Relaxed structures: amorphous SiO2/HfO2 with an oxide layer of 75% Mo and 25% Ra

Each slab has the added oxide between SiO2 below and HfO2 above. Learned potentials melted, quenched and relaxed it. DFT then relaxed only its middle, for up to 12 steps.

A slab (Hf24Mo6O116Ra2Si24), relaxed in r2SCAN:
172
Lattice="10.5 0 0 0 10.5 0 0 0 31" pbc="T T F"
O 8.393 4.509 5.373
O 8.244 7.063 5.363
O 7.973 9.884 5.447
O 0.347 5.81 5.584
O 7.394 2.097 5.715
O 5.726 4.216 5.848
O 3.001 4.612 5.877
Si 9.213 5.822 5.899
O 9.852 1.128 6.051
Si 8.248 0.815 6.223
Si 7.237 3.66 6.151
Si 8.273 8.459 6.204
O 0.649 3.451 6.294
Si 1.443 4.853 6.387
O 4.195 2.248 6.484
Si 4.308 3.884 6.571
O 9.821 8.393 6.641
Si 0.405 1.994 6.931
O 1.873 1.411 7.182
O 9.158 5.789 7.526
O 1.326 9.439 7.451
Si 3.43 1.327 7.572
O 7.431 8.527 7.62
O 3.8 10.243 7.676
O 7.784 0.582 7.777
O 7.485 3.846 7.764
O 1.698 5.361 7.918
Si 0.031 8.687 8.044
O 4.382 4.26 8.175
O 3.086 7.684 8.238
O 10.147 2.132 8.327
Si 2.68 9.255 8.299
Si 8.338 4.94 8.622
Si 7.905 9.722 8.658
Si 1.965 6.646 8.857
O 0.535 7.417 8.914
O 3.798 1.893 9.044
O 9.495 9.501 8.988
O 9.72 4.439 9.355
Si 4.492 3.284 9.466
Si 9.826 2.893 9.749
O 5.968 2.857 9.897
O 7.379 5.117 9.931
O 2.602 9.688 9.851
O 6.977 9.733 9.949
O 2.292 6.115 10.346
O 8.376 2.598 10.45
Si 7.13 3.638 10.658
O 3.92 4.087 10.701
O 0.363 2.763 10.98
O 4.79 8.541 11.13
Si 3.615 9.733 11.104
O 4.826 0.373 11.222
Si 5.99 9.686 11.214
Si 3.02 5.173 11.467
O 6.791 3.894 12.208
O 2.042 4.173 12.31
O 2.542 9.791 12.286
Si 0.648 3.403 12.453
O 3.858 6.071 12.47
O 6.959 9.588 12.511
O 10.24 4.606 13.18
O 9.001 0.528 13.379
O 0.579 2.165 13.494
Si 7.488 0.039 13.711
Si 6.239 4.201 13.678
O 6.251 1.086 13.903
Si 2.504 9.926 13.885
O 4.902 3.261 14.037
O 3.426 0.808 14.149
O 5.894 5.665 14.122
O 2.074 6.136 14.244
Si 10.332 0.947 14.262
Hf 4.147 6.724 14.357
O 0.991 10.282 14.383
O 3.106 8.597 14.53
O 7.388 3.664 14.737
Mo 0.541 5.455 14.701
O 5.754 8.1 14.739
Mo 4.781 1.713 15.006
O 7.589 9.924 15.241
O 10.391 6.998 15.39
O 9.776 1.298 15.741
O 1.133 4.188 15.689
O 9.218 4.98 16.05
Mo 5.922 9.146 16.141
O 4.629 10.306 16.058
O 4.057 6.228 16.303
O 6.152 1.719 16.382
O 3.753 2.358 16.359
Mo 7.588 4.308 16.464
Hf 8.213 0.858 16.975
O 5.786 4.252 16.957
Ra 2.224 8.296 17.247
Hf 9.447 6.84 17.314
O 7.415 6.019 17.351
O 5.219 8.12 17.41
O 9.905 8.744 17.41
O 8.154 2.961 17.485
O 7.058 9.731 17.599
Ra 0.829 2.879 18.014
O 0.557 5.962 17.982
Hf 4.975 2.504 18.051
Hf 5.079 6.047 18.081
O 9.22 0.692 18.563
O 1.252 0.034 18.879
O 6.074 1.143 19.092
O 3.45 1.644 19.056
O 4.768 4.201 19.138
O 3.526 6.536 19.225
O 9.273 7.211 19.394
O 3.856 9.294 19.435
Hf 5.87 9.324 19.371
Hf 9.88 9.432 19.405
O 6.21 7.367 19.584
O 9.751 4.227 19.689
O 1.233 8.033 19.742
Hf 0.585 6.109 20.057
Mo 2.373 0.547 20.177
O 1.915 4.548 20.206
O 7.893 9.266 20.213
O 7.202 5.197 20.396
O 7.965 2.513 20.814
O 1.564 1.848 20.941
Mo 8.519 4.224 20.943
Hf 3.729 4.648 20.896
Hf 7.842 7.349 20.869
Hf 3.044 7.903 20.936
Hf 6.287 1.391 21.064
O 10.291 10.133 21.234
O 5.611 10.026 21.331
O 4.958 2.8 21.409
O 4.427 6.393 21.531
O 2.574 9.863 21.507
O 9.506 5.896 21.559
O 1.544 6.754 21.834
O 6.844 7.112 22.571
O 9.105 8.147 22.69
O 8.659 3.959 22.855
O 3.522 4.543 23.059
Hf 9.947 10.073 23.133
O 3.539 1.163 23.219
O 6.152 1.161 23.168
O 8.859 1.265 23.197
O 6.05 4.608 23.178
O 3.589 8.012 23.183
O 0.767 4.635 23.402
Hf 0.098 6.632 23.384
Hf 5.029 2.889 23.555
Hf 5.135 6.423 23.585
O 0.839 0.977 23.726
Hf 10.197 2.833 23.662
O 0.861 8.58 23.932
Hf 4.936 10.102 23.897
Hf 7.71 7.844 24.256
O 5.735 8.371 24.386
Hf 7.621 4.536 24.58
O 9.014 6.268 24.592
Hf 7.489 1.223 24.733
Hf 2.315 4.638 24.704
O 8.449 9.744 24.695
Hf 2.555 7.985 24.841
Hf 2.415 1.359 24.865
O 3.662 2.959 25.095
O 6.383 2.975 25.063
O 6.584 6.21 25.082
O 3.74 6.251 25.104
O 1.286 6.394 25.146
O 8.858 2.892 25.214
O 1.184 2.968 25.267
O 3.116 9.94 25.29
O 5.873 0.279 25.472

A slab (Hf24Mo6O116Ra2Si24), relaxed in r2SCAN:
172
Lattice="10.5 0 0 0 10.5 0 0 0 31" pbc="T T F"
O 4.413 2.258 5.412
O 3.94 5.146 5.462
O 2.058 3.404 5.601
O 4.41 7.723 5.716
O 5.436 10.142 5.803
O 2.868 0.084 5.872
Si 3.628 3.621 5.946
O 1.858 6.798 5.871
O 9.622 7.086 5.92
O 0.536 1.276 6.109
O 7.02 7.79 6.078
Si 4.308 0.776 6.16
Si 3.434 6.524 6.198
O 0.703 9.109 6.29
O 10.113 3.799 6.441
Si 5.616 8.594 6.367
Si 0.883 2.815 6.53
Si 0.564 7.515 6.548
O 7.891 5.193 6.551
Si 1.424 10.497 6.609
Si 8.194 6.815 6.671
Si 8.693 3.921 7.215
O 8.135 2.381 7.262
O 3.928 3.719 7.535
O 4.317 1.161 7.752
O 3.536 6.479 7.808
O 1.507 2.741 8.046
O 5.439 8.671 7.984
O 0.491 7.145 8.144
O 1.609 0.13 8.231
O 6.822 0.281 8.28
O 8.406 7.182 8.252
Si 7.302 1.797 8.546
Si 4.563 2.6 8.489
O 6.127 2.892 8.587
O 8.848 4.271 8.775
Si 1.221 1.483 9.033
Si 6.03 9.64 9.134
Si 9.74 7.282 9.19
O 10.14 1.533 9.267
Si 3.663 6.536 9.389
O 5.244 6.546 9.857
O 9.855 8.747 9.883
O 4.097 2.656 10.008
O 2.795 7.768 10.047
O 7.821 1.718 10.094
O 3.04 5.212 10.097
O 7.073 8.915 10.131
O 4.824 10.15 10.109
Si 8.835 4.687 10.325
O 9.69 6.101 10.335
O 1.879 1.568 10.514
Si 9.336 1.803 10.646
O 7.315 5.002 10.823
O 9.522 3.393 11.101
Si 3.177 2.225 11.244
Si 6.035 5.947 11.167
Si 9.978 9.332 11.396
O 9.833 0.487 11.543
Si 2.379 7.967 11.622
Si 3.275 5.096 11.707
Si 7.098 8.687 11.738
Si 4.573 10.128 11.724
O 0.917 8.692 11.898
O 4.881 5.175 12.018
O 3.949 1.087 12.123
O 2.809 3.574 12.104
O 6.585 7.189 12.058
O 8.651 8.806 12.203
O 3.51 8.991 12.198
O 2.515 6.454 12.303
O 6.034 9.762 12.392
O 8.055 2.132 13.141
Mo 8.855 1.484 14.497
O 8.973 10.08 14.564
O 10.438 2.139 14.733
O 3.674 5.34 15.255
O 9.913 7.621 15.264
O 6.015 4.023 15.847
O 8.859 4.902 15.818
O 8.026 1.808 16.029
Mo 9.358 9.109 16.091
O 1.284 4.538 16.419
Mo 2.764 5.578 16.647
Hf 10.308 6.091 16.708
Mo 7.305 4.631 16.752
O 1.66 7.019 16.784
O 4.141 7.501 16.765
O 7.73 9.269 16.938
O 0.016 10.117 16.884
O 6.866 6.234 17.53
Ra 10.437 2.478 17.602
O 9.512 7.689 17.694
O 7.62 3.482 18.019
Mo 4.142 8.386 18.241
Ra 6.475 1.101 18.27
O 3.425 5.027 18.268
O 3.307 9.966 18.338
O 9.901 5.166 18.419
Hf 7.73 7.813 18.512
O 5.832 8.747 18.729
O 3.478 7.485 19.595
O 8.735 1.383 19.985
O 8.517 9.053 19.964
O 4.519 1.078 20.137
O 5.598 3.579 20.083
O 1.295 3.997 20.056
O 1.216 1.274 20.177
O 7.846 6.524 20.17
O 1.163 9.245 20.213
Hf 2.926 5.316 20.278
O 1.211 6.473 20.251
Hf 2.838 0.026 20.427
Hf 10.102 5.156 20.425
O 8.202 4.104 20.461
O 5.037 5.976 20.497
Hf 9.999 10.357 20.599
Mo 6.568 4.903 20.9
O 3.245 3.714 21.567
Hf 4.842 2.324 21.668
Hf 8.385 2.405 21.709
Hf 1.392 2.669 21.67
Hf 1.249 7.845 21.715
Hf 8.171 7.898 21.744
O 6.373 8.804 21.694
O 3.206 9.009 21.737
Hf 4.785 7.685 21.768
O 10.12 3.655 21.886
O 6.614 1.35 22.129
O 2.966 6.443 22.149
O 9.938 6.455 22.083
O 9.953 8.979 22.084
O 10.002 1.137 22.217
O 2.98 1.218 22.177
O 6.604 6.36 22.281
O 6.49 3.881 22.357
O 1.276 2.337 23.846
O 4.777 2.334 23.843
O 8.278 2.334 23.844
O 4.776 7.585 23.848
O 1.276 7.587 23.853
O 8.281 7.584 23.851
O 1.279 5.061 24.046
O 4.777 5.061 24.044
O 8.28 5.059 24.044
O 1.279 10.309 24.043
O 4.779 10.309 24.041
O 8.283 10.308 24.043
Hf 3.029 0.924 24.328
Hf 6.532 0.922 24.328
Hf 10.03 0.924 24.33
Hf 3.028 6.175 24.336
Hf 6.53 6.173 24.334
Hf 10.029 6.175 24.337
Hf 1.278 3.587 25.432
Hf 4.778 3.585 25.429
Hf 8.279 3.585 25.43
Hf 1.279 8.84 25.436
Hf 4.78 8.838 25.432
Hf 8.281 8.837 25.434
O 3.031 2.293 25.799
O 6.529 2.293 25.797
O 10.026 2.292 25.802
O 3.034 7.544 25.808
O 6.526 7.545 25.803
O 10.027 7.542 25.812
O 3.028 4.733 25.859
O 6.529 4.733 25.857
O 10.029 4.732 25.86
O 3.028 9.986 25.856
O 6.531 9.986 25.855
O 10.031 9.984 25.859

A slab (Hf24Mo6O116Ra2Si24), relaxed in r2SCAN:
172
Lattice="10.5 0 0 0 10.5 0 0 0 31" pbc="T T F"
O 0.461 9.756 5.307
O 0.655 1.933 5.412
O 9.621 7.134 5.502
O 3.019 0.403 5.739
O 9.746 4.379 5.806
Si 1.363 0.512 5.916
Si 9.87 8.713 6
O 8.379 9.39 5.99
Si 10.28 2.947 6.397
Si 9.252 5.818 6.45
O 5.738 10.232 6.419
Si 4.124 10.233 6.797
O 8.962 2.128 6.935
O 7.651 5.815 6.855
O 4.944 6.432 6.933
O 3.642 8.702 6.858
Si 7.14 9.61 7.047
O 2.16 6.698 7.396
O 1.25 0.537 7.532
O 0.056 8.493 7.453
Si 6.43 6.566 7.648
Si 3.674 7.267 7.568
O 0.745 3.134 7.712
O 6.796 8.162 7.711
O 10.139 5.967 7.806
Si 0.728 7.141 8.049
O 7.773 0.113 8.161
O 4.055 0.388 8.29
Si 8.644 1.46 8.387
Si 0.999 1.764 8.569
O 10.05 1.357 9.182
O 6.143 5.999 9.169
O 3.961 7.389 9.163
O 7.761 2.392 9.391
Si 3.154 0.388 9.636
O 2.208 1.739 9.6
O 0.906 7.462 9.649
O 2.384 9.508 9.763
Si 4.806 6.308 10.033
O 4.068 4.874 10.379
Si 1.363 8.601 10.778
O 4.074 0.634 10.956
Si 8.107 2.531 10.956
O 0.403 9.994 10.995
O 8.952 3.889 11.276
O 5.055 6.94 11.496
O 8.931 1.297 11.578
O 6.702 2.641 11.783
O 2.662 8.076 11.768
Si 9.778 0.01 12.018
O 2.704 2.918 12.09
Mo 3.629 4.319 12.136
O 0.305 7.949 12.134
O 8.676 9.355 12.32
Si 3.986 0.198 12.487
Si 4.073 7.824 12.46
O 4.828 9.306 12.667
Si 9.146 4.418 12.794
O 2.621 5.476 12.827
O 9.512 5.946 12.929
O 2.514 10.497 13.14
Mo 9.352 7.795 13.178
Si 6.527 3.279 13.258
O 5.1 4.057 13.317
O 4.668 1.29 13.439
O 10.461 0.334 13.477
O 10.271 3.492 13.503
O 7.729 4.291 13.568
O 7.451 7.638 13.639
O 4.382 7.305 13.976
Si 1.384 0.413 14.199
O 6.711 2.189 14.473
Hf 5.969 8.246 14.678
O 9.918 8.198 14.735
Si 5.466 1.191 14.831
O 1.508 1.921 14.787
Si 0.473 3.152 14.897
O 5.798 10.189 15.245
O 1.327 4.403 15.438
O 1.529 9.967 15.558
O 8.445 0.22 15.712
O 4.599 1.983 15.993
O 9.8 2.815 16.008
O 2.303 7.207 16
O 3.669 4.656 16.363
O 6.681 7.463 16.4
O 6.463 4.801 16.472
Mo 1.493 5.817 16.634
Mo 8.533 1.625 16.684
O 10.348 6.248 16.708
Mo 5 3.679 16.773
O 6.946 2.211 17.107
Mo 2.271 9.304 17.149
O 3.963 9.027 17.219
Si 6.622 6.174 17.39
Ra 9.099 8.575 17.452
O 1.294 8.234 18.105
O 9.104 0.906 18.187
O 2.122 0.229 18.281
O 7.962 6.095 18.323
O 5.284 6.219 18.284
O 4.806 3.396 18.434
O 1.85 5.462 18.4
Ra 5.145 0.654 18.829
O 7.266 9.922 19.839
O 7.171 2.122 20.042
O 10.291 9.89 20.018
O 3.078 1.949 20.113
O 10.378 2.053 20.14
O 3.32 7.563 20.1
Hf 1.439 0.794 20.191
Hf 5.045 6.33 20.235
O 10.277 6.983 20.178
O 6.781 7.489 20.213
Hf 1.76 6.178 20.3
Hf 8.642 0.727 20.378
Hf 8.314 6.151 20.358
O 3.613 5.011 20.748
O 6.483 5.001 20.753
O 1.304 4.517 21.318
O 8.828 4.471 21.301
O 5.011 9.866 21.44
O 1.784 9.847 21.532
Hf 3.225 3.227 21.584
Hf 6.939 3.254 21.58
Hf 10.319 8.591 21.597
Hf 6.831 8.906 21.604
Hf 10.341 3.265 21.729
Hf 3.447 8.718 21.759
O 8.651 9.874 21.974
O 5.079 2.529 22.081
O 1.577 7.33 22.108
O 8.571 7.335 22.085
O 1.55 2.03 22.168
O 8.612 2.033 22.172
O 5.055 7.336 22.155
O 3.332 3.273 23.792
O 6.834 3.274 23.793
O 10.335 3.272 23.795
O 3.336 8.524 23.79
O 6.838 8.525 23.789
O 10.338 8.525 23.788
O 3.334 0.746 23.985
O 6.837 0.748 23.987
O 10.335 0.745 23.989
O 3.336 5.997 23.988
O 6.833 5.996 23.987
O 10.332 5.997 23.989
Hf 1.584 1.86 24.277
Hf 5.086 1.861 24.274
Hf 8.586 1.862 24.278
Hf 1.584 7.11 24.273
Hf 5.085 7.112 24.274
Hf 8.582 7.11 24.275
Hf 3.334 4.524 25.377
Hf 6.832 4.524 25.377
Hf 10.333 4.524 25.379
Hf 3.334 9.774 25.375
Hf 6.836 9.775 25.375
Hf 10.335 9.772 25.376
O 1.585 3.229 25.75
O 5.084 3.228 25.747
O 8.586 3.23 25.75
O 1.584 8.479 25.744
O 5.087 8.48 25.745
O 8.585 8.479 25.746
O 1.585 0.42 25.802
O 5.084 0.42 25.799
O 8.584 0.421 25.804
O 1.584 5.67 25.8
O 5.084 5.67 25.802
O 8.581 5.67 25.803

A slab (Hf24Mo6O116Ra2Si24), relaxed in r2SCAN:
172
Lattice="10.5 0 0 0 10.5 0 0 0 31" pbc="T T F"
O 3.448 8.718 5.315
O 6.03 9.548 5.445
O 0.634 7.739 5.47
O 8.596 8.468 5.804
O 4.009 0.845 5.912
Si 2.166 7.961 6.041
Si 4.506 9.771 6.027
O 7.993 0.663 6.077
O 9.42 3.087 6.195
Si 7.485 9.611 6.218
O 9.349 5.873 6.287
O 2.666 6.396 6.267
O 3.148 3.468 6.379
Si 9.773 7.464 6.36
O 10.472 0.589 6.461
Si 9.185 1.55 6.755
Si 3.411 1.947 6.974
Si 9.834 4.478 7
Si 2.521 4.906 6.975
O 0.948 4.583 7.149
O 1.863 9.152 7.156
Si 1.078 0.036 7.517
O 2.069 1.305 7.632
O 4.611 9.432 7.624
O 7.209 9.273 7.781
O 10.144 7.732 7.936
O 4.399 2.02 8.272
O 3.348 5.159 8.333
O 8.902 1.745 8.355
O 9.188 4.302 8.489
Si 5.838 8.989 8.579
O 0.243 10.16 8.857
O 5.655 7.423 8.967
Si 10.078 8.733 9.229
Si 9.096 2.978 9.42
Si 4.102 2.021 9.861
Si 2.903 4.866 9.912
O 8.648 9.111 9.913
O 6.117 9.844 9.948
O 3.141 3.246 10.189
O 3.742 8.382 10.345
O 3.525 0.582 10.405
O 10.279 2.412 10.417
O 7.854 3.383 10.391
O 1.51 5.319 10.408
Si 4.803 7.119 10.354
O 0.474 8.206 10.468
O 4.218 5.66 10.58
O 5.492 2.223 10.652
Si 7.55 9.932 10.745
O 7.782 0.988 11.126
Si 6.949 2.378 11.251
Si 3.597 9.714 11.254
O 5.701 7.356 11.698
Si 0.075 1.6 11.771
Si 0.709 9.095 11.778
O 10.352 10.486 11.765
O 2.222 9.521 12.084
O 7.357 9.254 12.206
O 1.595 1.835 12.312
O 4.725 9.703 12.451
Si 5.933 8.629 12.641
O 6.701 2.935 12.799
O 9.626 2.234 12.983
O 3.695 3.265 12.991
O 0.305 8.098 13.025
Si 2.393 2.462 13.552
Mo 5.302 3.795 13.727
O 5.41 5.489 13.709
O 8.425 6.838 13.657
O 6.128 8.274 14.233
O 1.385 3.552 14.281
Mo 10.086 3.149 14.529
O 2.833 1.41 14.692
O 9.248 4.584 14.704
O 8.85 9.396 14.662
Mo 0.813 7.911 14.766
Mo 7.944 7.965 14.803
O 2.18 6.887 14.954
O 1.344 9.562 15.26
O 5.062 3.483 15.381
O 6.713 1.441 15.528
O 10.028 7.309 15.759
O 9.922 2.233 15.981
Hf 2.898 0.007 16.078
O 4.871 10.119 16.148
O 7.295 4.627 16.442
Ra 4.625 6.567 16.402
O 7.404 7.472 16.58
Mo 6.192 0.654 16.923
O 2.791 8.779 17.476
O 7.517 9.949 17.484
O 2.127 0.667 17.797
O 7.425 2.242 17.854
Mo 7.14 4.013 18.007
Si 7.316 8.352 17.971
O 5.061 1.338 18.192
O 5.468 4.714 18.361
O 5.77 8.173 18.41
Ra 9.943 1.341 18.65
Si 2.395 9.78 18.658
O 8.585 4.645 18.914
O 8.539 8.008 18.964
O 1.116 9.555 19.68
O 3.55 9.978 19.798
O 1.064 3.269 19.969
O 3.544 6.513 19.97
O 3.731 3.006 20.15
O 6.254 3.083 20.17
Hf 4.991 1.365 20.295
O 0.466 6.493 20.263
O 6.071 6.469 20.291
Hf 4.883 8.179 20.333
O 6.057 10.01 20.275
Hf 4.75 4.782 20.411
Hf 9.97 8.375 20.4
Hf 10.118 4.519 20.469
O 9.053 10.212 20.64
O 9.106 2.705 20.816
Hf 2.22 2.952 21.589
Hf 2.143 6.535 21.563
Hf 7.486 3.146 21.733
O 8.578 4.987 21.749
Hf 7.435 9.898 21.693
Hf 2.205 10.063 21.706
O 3.565 1.123 21.768
O 3.27 4.822 21.838
Hf 7.312 6.488 21.799
O 8.577 8.025 21.789
O 3.331 8.283 21.763
O 1.027 1.213 22.118
O 6.456 1.287 22.069
O 6.049 8.265 22.14
O 0.802 8.386 22.101
O 0.803 4.68 22.158
O 6.019 4.738 22.171
O 2.022 3.017 23.812
O 7.272 3.007 23.813
O 2.024 6.505 23.807
O 7.273 6.509 23.81
O 2.024 10.008 23.811
O 7.274 10.003 23.812
O 4.747 3.006 24.006
O 9.995 3.011 24.003
O 4.748 6.506 24.003
O 9.998 6.509 24
O 4.748 10.005 24.003
O 10 10.011 24.005
Hf 0.612 1.262 24.296
Hf 5.863 1.256 24.296
Hf 0.615 4.76 24.293
Hf 5.863 4.758 24.295
Hf 0.615 8.257 24.291
Hf 5.867 8.256 24.296
Hf 3.278 3.008 25.394
Hf 8.529 3.008 25.396
Hf 3.279 6.505 25.391
Hf 8.532 6.507 25.393
Hf 3.28 10.005 25.393
Hf 8.53 10.006 25.394
O 1.986 1.263 25.765
O 4.426 1.254 25.818
O 7.235 1.257 25.766
O 9.676 1.259 25.821
O 1.987 4.763 25.768
O 4.428 4.756 25.819
O 7.238 4.76 25.766
O 9.679 4.758 25.819
O 1.988 8.257 25.762
O 4.428 8.255 25.819
O 7.238 8.258 25.769
O 9.68 8.256 25.815

A slab (Hf24Mo6O116Ra2Si24), relaxed in r2SCAN:
172
Lattice="10.5 0 0 0 10.5 0 0 0 31" pbc="T T F"
O 0.962 0.732 5.514
O 6.463 9.793 5.46
O 8.982 10.395 5.521
O 3.79 0.089 5.742
O 8.366 7.775 5.698
O 9.45 2.54 5.762
O 7.145 3.904 5.841
Si 7.912 9.303 6.039
Si 9.97 1.032 6.121
O 9.337 5.275 6.071
O 4.889 5.607 6.144
O 4.597 8.189 6.189
Si 5.062 9.721 6.298
Si 2.286 0.317 6.378
O 4.737 3.018 6.384
Si 8.681 3.822 6.409
Si 5.747 4.28 6.576
Si 9.066 6.73 6.753
Si 4.341 6.861 7.049
O 0.046 7.358 7.083
O 1.889 9.407 7.09
O 2.49 1.681 7.251
O 2.732 6.909 7.395
Si 3.699 2.698 7.574
Si 1.471 7.931 7.647
O 9.979 0.842 7.737
O 7.829 9.237 7.673
O 5.452 10.163 7.837
O 8.748 3.639 8.029
O 8.011 6.479 8.013
O 3.157 4.156 8.114
O 6.177 4.528 8.127
O 5.326 6.929 8.359
Si 6.609 5.971 8.733
Si 6.807 9.943 8.728
O 4.516 2.015 8.793
O 0.675 4.201 8.753
O 7.696 0.711 9.241
Si 9.335 0.858 9.23
O 1.36 8.217 9.212
Si 9.72 3.747 9.304
Si 2.145 4.152 9.378
O 9.701 2.265 9.961
O 6.47 8.949 9.963
O 10.035 10.132 10.011
O 2.406 2.73 10.144
O 6.81 5.744 10.282
Si 0.349 8.784 10.321
Si 3.944 2.162 10.364
O 9.324 4.883 10.381
O 2.347 5.41 10.382
O 9.775 7.584 10.468
O 3.993 8.668 10.955
O 4.151 0.881 11.267
Si 9.621 6.204 11.275
Si 5.586 8.681 11.296
O 4.457 3.35 11.473
O 1.314 9.021 11.592
Si 6.902 6.075 11.842
Si 1.986 5.731 11.937
O 5.865 7.261 12.062
Si 2.801 8.582 12.075
O 0.415 5.911 12.167
O 8.395 6.479 12.277
O 6.018 9.771 12.399
O 2.756 7.011 12.493
O 6.692 4.719 12.689
O 2.365 4.435 12.809
Si 3.698 3.57 12.891
Hf 4.66 0.354 13.212
O 3.205 9.518 13.316
O 3.144 2.116 13.552
O 0.348 2.095 13.701
O 5.968 1.939 13.888
O 8.417 3.111 14.005
O 4.64 4.182 14.049
Mo 6.452 3.618 14.154
Si 1.775 2.015 14.474
Mo 9.927 3.291 14.963
O 9.983 4.987 15.18
O 5.128 10.243 15.163
O 1.962 0.621 15.311
O 0.447 8.546 15.271
O 1.504 3.212 15.508
O 6.732 4.178 15.745
O 7.633 0.491 16.044
Mo 1.204 9.695 16.24
O 6.73 8.242 16.401
Mo 6.224 9.891 16.521
O 9.538 2.616 16.585
O 3.98 6.857 16.851
Ra 8.332 6.175 17.224
O 2.407 8.92 17.245
O 10.46 10.379 17.344
Hf 8.591 1.033 17.768
O 5.016 10.112 17.857
O 1.453 6.363 18.025
Ra 1.61 3.044 18.224
O 4.481 3.146 18.232
Mo 3.058 7.135 18.229
O 7.177 2.376 18.354
O 7.392 10.149 18.405
O 6.518 4.945 18.871
Mo 5.811 3.169 19.307
O 3.692 5.802 19.36
O 9.451 5.23 19.529
O 2.053 0.81 19.591
O 9.648 1.007 19.581
O 4.371 8.15 19.578
O 1.803 8.221 19.717
O 6.877 7.986 19.818
O 9.761 8.243 19.795
Hf 5.831 9.815 19.774
O 5.138 1.39 20.127
Hf 0.557 6.44 20.149
Hf 0.62 9.941 20.133
O 1.473 4.653 20.181
Hf 5.738 6.325 20.164
O 5.095 4.186 20.773
O 7.44 2.94 20.871
O 7.389 10.118 21.146
Hf 3.304 1.013 21.159
Hf 8.628 4.603 21.237
Hf 8.384 8.179 21.237
Hf 8.6 1.321 21.317
Hf 3.109 4.832 21.298
O 7.316 6.191 21.428
Hf 3.157 8.221 21.36
O 2.968 2.867 21.525
O 4.619 9.819 21.628
O 1.986 6.587 21.673
O 2.002 9.901 21.662
O 9.818 2.959 21.811
O 9.818 6.476 21.788
O 4.547 6.557 21.795
O 9.87 10.005 21.759
O 3.45 1.21 23.426
O 8.703 1.216 23.412
O 3.451 4.699 23.433
O 8.703 4.712 23.412
O 3.453 8.198 23.425
O 8.706 8.209 23.409
O 0.728 1.212 23.621
O 5.974 1.212 23.609
O 0.729 4.71 23.624
O 5.976 4.71 23.615
O 0.732 8.212 23.616
O 5.977 8.208 23.606
Hf 4.856 2.96 23.911
Hf 10.113 2.962 23.904
Hf 4.859 6.458 23.91
Hf 10.114 6.462 23.9
Hf 4.86 9.958 23.903
Hf 10.115 9.961 23.901
Hf 2.196 1.208 25.012
Hf 7.444 1.212 24.994
Hf 2.194 4.707 25.017
Hf 7.448 4.712 24.997
Hf 2.196 8.207 25.01
Hf 7.447 8.211 24.992
O 1.044 2.959 25.441
O 3.487 2.952 25.39
O 6.295 2.961 25.431
O 8.735 2.965 25.369
O 1.043 6.462 25.437
O 3.486 6.456 25.385
O 6.296 6.465 25.431
O 8.736 6.465 25.364
O 1.045 9.959 25.438
O 3.487 9.953 25.373
O 6.296 9.961 25.424
O 8.735 9.962 25.362
